Relaxed structures: Fm-3m KF(100) on Cmc21 Bi2SiO5(110)

6 cells of KF(100) on 2 of Bi2SiO5(110), with [001] along [001]; the film is strained by +1.7% and +0.6% in the plane and −0.2% along its normal. The learned potential PET-MAD placed the film on the substrate, for up to three pairs of terminations. DFT then relaxed up to 6 Å on each side of the interface, with the rest of the substrate held and the rest of the film rigid, and the same atoms of each slab alone.

The interface (32 Bi, 42 F, 42 K, 80 O and 16 Si atoms), relaxed in r2SCAN+rVV10:
212
Lattice="5.3101 0 0 0 16.0916 0 0 0 51.2" pbc="T T F"
Bi 4.846 4.346 6.711
Bi 4.846 12.392 6.711
O 3.321 5.763 7.2
O 3.321 13.808 7.2
O 3.7 2.759 7.302
O 3.7 10.805 7.302
O 3.202 0.245 8.332
O 0.659 3.653 8.316
O 3.202 8.29 8.332
O 0.659 11.699 8.316
Bi 5.043 1.538 8.503
Si 3.053 6.719 8.478
Bi 5.043 9.583 8.503
Si 3.053 14.765 8.478
O 1.515 6.429 9.042
O 1.515 14.475 9.042
O 4.144 6.163 9.602
O 4.144 14.209 9.602
Bi 2.441 3.776 9.825
Bi 2.441 11.821 9.825
Si 0.353 6.205 10.216
Si 0.353 14.251 10.216
O 4.101 2.148 10.314
O 4.101 10.194 10.314
O 1.429 2.044 10.504
O 1.429 10.09 10.504
O 0.705 4.795 10.895
O 0.705 12.841 10.895
O 0.42 7.441 11.238
O 0.42 15.487 11.238
Bi 2.646 0.336 11.386
Bi 2.646 8.382 11.386
Bi 5.302 2.786 12.062
O 3.047 3.943 12.133
Bi 5.302 10.832 12.062
O 3.047 11.989 12.133
O 4.106 1.097 12.945
O 4.106 9.143 12.945
O 1.451 1.062 13.044
O 1.451 9.107 13.044
O 3.047 6.556 13.077
O 3.047 14.602 13.077
Si 2.939 4.976 13.361
Si 2.939 13.022 13.361
Bi 0.021 7.507 13.697
Bi 0.021 15.553 13.697
O 1.522 4.688 14.16
O 1.522 12.733 14.16
O 4.177 4.599 14.404
O 4.177 12.645 14.404
Bi 2.676 1.78 14.867
Bi 2.676 9.825 14.867
Si 0.284 4.311 15.203
Si 0.284 12.357 15.203
O 4.106 0.179 15.52
O 0.392 2.731 15.487
O 4.106 8.225 15.52
O 0.392 10.777 15.487
O 1.451 0.144 15.618
O 1.451 8.19 15.618
O 0.392 5.344 16.431
O 0.392 13.39 16.431
Bi 2.676 6.473 16.562
Bi 2.676 14.518 16.562
Bi 0.021 0.957 17.144
Bi 0.021 9.003 17.144
O 3.047 2.085 17.274
O 3.047 10.131 17.274
O 4.106 7.285 18.087
O 4.106 15.331 18.087
O 3.047 4.699 18.218
O 1.451 7.25 18.185
O 3.047 12.744 18.218
O 1.451 15.296 18.185
Si 2.939 3.119 18.503
Si 2.939 11.165 18.503
Bi 0.021 5.65 18.839
Bi 0.021 13.696 18.839
O 1.522 2.83 19.301
O 1.522 10.876 19.301
O 4.177 2.742 19.546
O 4.177 10.788 19.546
Bi 2.676 7.968 20.008
Bi 2.676 16.014 20.008
Si 0.284 2.453 20.345
Si 0.284 10.499 20.345
O 0.392 0.874 20.629
O 0.392 8.919 20.629
O 4.106 6.368 20.662
O 4.106 14.414 20.662
O 1.451 6.332 20.76
O 1.451 14.378 20.76
O 0.419 3.491 21.572
O 0.406 11.529 21.578
Bi 2.56 4.68 21.791
Bi 2.689 12.777 21.793
O 3.158 0.477 22.252
Bi 5.266 7.218 22.266
O 3.07 8.497 22.256
Bi 5.293 15.255 22.284
O 4.082 13.586 23.338
O 1.386 5.51 23.427
O 3.998 5.546 23.368
O 1.474 13.594 23.453
Si 2.891 1.169 23.663
Si 2.896 9.217 23.669
O 2.837 2.774 23.841
O 3.066 10.812 23.859
O 1.46 0.598 24.24
Bi 0.099 11.941 24.208
Bi 5.239 3.903 24.253
O 1.409 8.845 24.275
O 4.116 0.595 24.633
O 4.078 8.483 24.585
Bi 2.612 6.103 25.205
Bi 2.556 14.137 25.308
Si 0.265 0.567 25.422
Si 0.213 8.642 25.432
O 1.339 4.496 25.938
O 3.934 4.475 25.917
O 4.145 12.601 25.902
O 1.541 12.413 25.95
O 0.388 1.96 26.228
O 0.537 7.291 26.181
O 5.308 10.022 26.243
O 0.498 15.281 26.172
Bi 2.538 2.845 26.371
Bi 3.08 10.878 26.38
K 4.381 14.269 28.383
F 2.049 3.415 28.495
K 1.518 6.296 28.54
F 3.702 11.442 28.48
K 4.729 3.572 28.642
K 1.449 0.497 28.659
F 4.073 0.848 28.7
K 4.401 8.595 28.654
K 1.031 11.572 28.739
F 4.152 6.08 28.842
F 1.763 8.98 28.771
F 1.748 14.063 28.771
F 1.567 6.101 31.243
F 4.299 14.136 31.199
K 4.218 0.748 31.262
F 1.558 0.781 31.267
K 1.734 3.441 31.27
F 4.388 3.438 31.261
K 4.231 6.124 31.338
K 1.626 8.807 31.303
F 4.289 8.841 31.272
F 1.434 11.494 31.301
K 4.081 11.495 31.277
K 1.629 14.169 31.304
K 1.593 0.761 33.91
F 4.248 0.761 33.91
F 1.593 3.443 33.91
K 4.248 3.443 33.91
K 1.593 6.125 33.91
F 4.248 6.125 33.91
F 1.593 8.806 33.91
K 4.248 8.806 33.91
K 1.593 11.488 33.91
F 4.248 11.488 33.91
F 1.593 14.17 33.91
K 4.248 14.17 33.91
F 1.593 0.761 36.544
K 4.248 0.761 36.544
K 1.593 3.443 36.544
F 4.248 3.443 36.544
F 1.593 6.125 36.544
K 4.248 6.125 36.544
K 1.593 8.806 36.544
F 4.248 8.806 36.544
F 1.593 11.488 36.544
K 4.248 11.488 36.544
K 1.593 14.17 36.544
F 4.248 14.17 36.544
K 1.593 0.761 39.178
F 4.248 0.761 39.178
F 1.593 3.443 39.178
K 4.248 3.443 39.178
K 1.593 6.125 39.178
F 4.248 6.125 39.178
F 1.593 8.806 39.178
K 4.248 8.806 39.178
K 1.593 11.488 39.178
F 4.248 11.488 39.178
F 1.593 14.17 39.178
K 4.248 14.17 39.178
F 1.594 0.763 41.826
K 4.258 0.768 41.814
F 4.249 3.445 41.826
K 1.603 3.45 41.814
F 1.594 6.127 41.826
K 4.258 6.132 41.814
K 1.603 8.814 41.814
F 4.249 8.809 41.826
F 1.594 11.491 41.826
K 4.258 11.496 41.814
K 1.603 14.178 41.814
F 4.249 14.173 41.826
F 4.246 0.758 44.429
F 1.591 3.44 44.429
F 4.246 6.122 44.429
F 1.591 8.804 44.429
F 4.246 11.486 44.429
F 1.591 14.168 44.429
K 1.593 0.76 44.45
K 4.248 3.442 44.45
K 1.593 6.124 44.45
K 4.248 8.806 44.45
K 1.593 11.488 44.45
K 4.248 14.17 44.45

The strained slab of Fm-3m KF(100) alone (42 F and 42 K atoms), relaxed in r2SCAN+rVV10:
84
Lattice="5.3101 0 0 0 16.0916 0 0 0 30.24" pbc="T T F"
K 1.591 0.762 7.214
F 4.246 0.761 7.231
F 1.591 3.443 7.231
K 4.247 3.444 7.214
K 1.591 6.126 7.214
F 4.246 6.125 7.231
F 1.591 8.807 7.231
K 4.247 8.807 7.214
K 1.591 11.489 7.214
F 4.246 11.489 7.231
F 1.591 14.171 7.231
K 4.247 14.171 7.214
F 1.591 0.762 9.844
F 4.246 3.444 9.844
F 1.591 6.126 9.844
F 4.246 8.808 9.844
F 1.591 11.489 9.844
F 4.246 14.171 9.844
K 4.247 0.762 9.853
K 1.592 3.444 9.853
K 4.247 6.125 9.853
K 1.592 8.807 9.853
K 4.247 11.489 9.853
K 1.592 14.171 9.853
K 1.592 0.761 12.486
F 4.247 0.761 12.486
F 1.592 3.443 12.486
K 4.247 3.443 12.486
K 1.592 6.125 12.486
F 4.247 6.125 12.486
F 1.592 8.807 12.486
K 4.247 8.807 12.486
K 1.592 11.489 12.486
F 4.247 11.489 12.486
F 1.592 14.171 12.486
K 4.247 14.171 12.486
F 1.592 0.761 15.12
K 4.247 0.761 15.12
K 1.592 3.443 15.12
F 4.247 3.443 15.12
F 1.592 6.125 15.12
K 4.247 6.125 15.12
K 1.592 8.807 15.12
F 4.247 8.807 15.12
F 1.592 11.489 15.12
K 4.247 11.489 15.12
K 1.592 14.171 15.12
F 4.247 14.171 15.12
K 1.592 0.761 17.754
F 4.247 0.761 17.754
F 1.592 3.443 17.754
K 4.247 3.443 17.754
K 1.592 6.125 17.754
F 4.247 6.125 17.754
F 1.592 8.807 17.754
K 4.247 8.807 17.754
K 1.592 11.489 17.754
F 4.247 11.489 17.754
F 1.592 14.171 17.754
K 4.247 14.171 17.754
F 1.593 0.764 20.402
K 4.256 0.769 20.39
F 4.248 3.446 20.402
K 1.601 3.451 20.39
F 1.593 6.128 20.402
K 4.256 6.133 20.39
K 1.601 8.815 20.39
F 4.248 8.81 20.402
F 1.593 11.492 20.402
K 4.256 11.497 20.39
K 1.601 14.179 20.39
F 4.248 14.174 20.402
K 1.591 0.761 23.026
F 4.245 0.759 23.005
F 1.59 3.441 23.005
K 4.246 3.443 23.026
K 1.591 6.125 23.026
F 4.245 6.123 23.005
F 1.59 8.805 23.005
K 4.246 8.807 23.026
K 1.591 11.489 23.026
F 4.245 11.487 23.005
F 1.59 14.169 23.005
K 4.246 14.171 23.026
